Relaxed structures: Fm-3m CaSe(100) on Cmc21 Sr2Nb2O7(010)

4 cells of CaSe(100) on 3 of Sr2Nb2O7(010), with [001] along [001]; the film is strained by +0.4% and −3.5% in the plane and +0.8% along its normal. The learned potential PET-MAD placed the film on the substrate, for up to three pairs of terminations. DFT then relaxed up to 6 Å on each side of the interface, with the rest of the substrate held and the rest of the film rigid, and the same atoms of each slab alone.

The strained slab of Fm-3m CaSe(100) alone (28 Ca and 28 Se atoms), relaxed in r2SCAN+rVV10:
56
Lattice="0 5.7132 0 -11.8827 0 0 0 0 32" pbc="T T F"
Se -9.902 1.16 7.038
Se -3.961 1.16 7.038
Se -6.931 4.016 7.037
Se -0.99 4.016 7.037
Ca -6.929 1.159 7.157
Ca -0.991 1.159 7.158
Ca -9.902 4.016 7.158
Ca -3.96 4.016 7.155
Ca -9.902 1.157 10.02
Ca -3.961 1.157 10.024
Ca -6.932 4.014 10.022
Ca -0.991 4.014 10.023
Se -6.932 1.158 10.065
Se -0.992 1.158 10.065
Se -9.903 4.014 10.065
Se -3.962 4.015 10.064
Se -9.904 1.157 13.015
Ca -6.934 1.157 13.015
Se -3.963 1.157 13.015
Ca -0.992 1.157 13.015
Ca -9.904 4.013 13.015
Se -6.934 4.013 13.015
Ca -3.963 4.013 13.015
Se -0.992 4.013 13.015
Ca -9.904 1.157 15.998
Se -6.934 1.157 15.998
Ca -3.963 1.157 15.998
Se -0.992 1.157 15.998
Se -9.904 4.013 15.998
Ca -6.934 4.013 15.998
Se -3.963 4.013 15.998
Ca -0.992 4.013 15.998
Se -9.904 1.157 18.98
Ca -6.934 1.157 18.98
Se -3.963 1.157 18.98
Ca -0.992 1.157 18.98
Ca -9.904 4.013 18.98
Se -6.934 4.013 18.98
Ca -3.963 4.013 18.98
Se -0.992 4.013 18.98
Se -6.932 1.16 21.933
Se -0.991 1.16 21.933
Se -9.903 4.016 21.933
Se -3.962 4.016 21.933
Ca -9.897 1.16 21.971
Ca -3.956 1.16 21.971
Ca -6.927 4.016 21.971
Ca -0.985 4.016 21.971
Ca -6.93 1.16 24.843
Ca -0.989 1.16 24.843
Ca -9.901 4.017 24.843
Ca -3.959 4.017 24.843
Se -9.901 1.161 24.963
Se -3.96 1.161 24.963
Se -6.931 4.017 24.963
Se -0.989 4.017 24.963
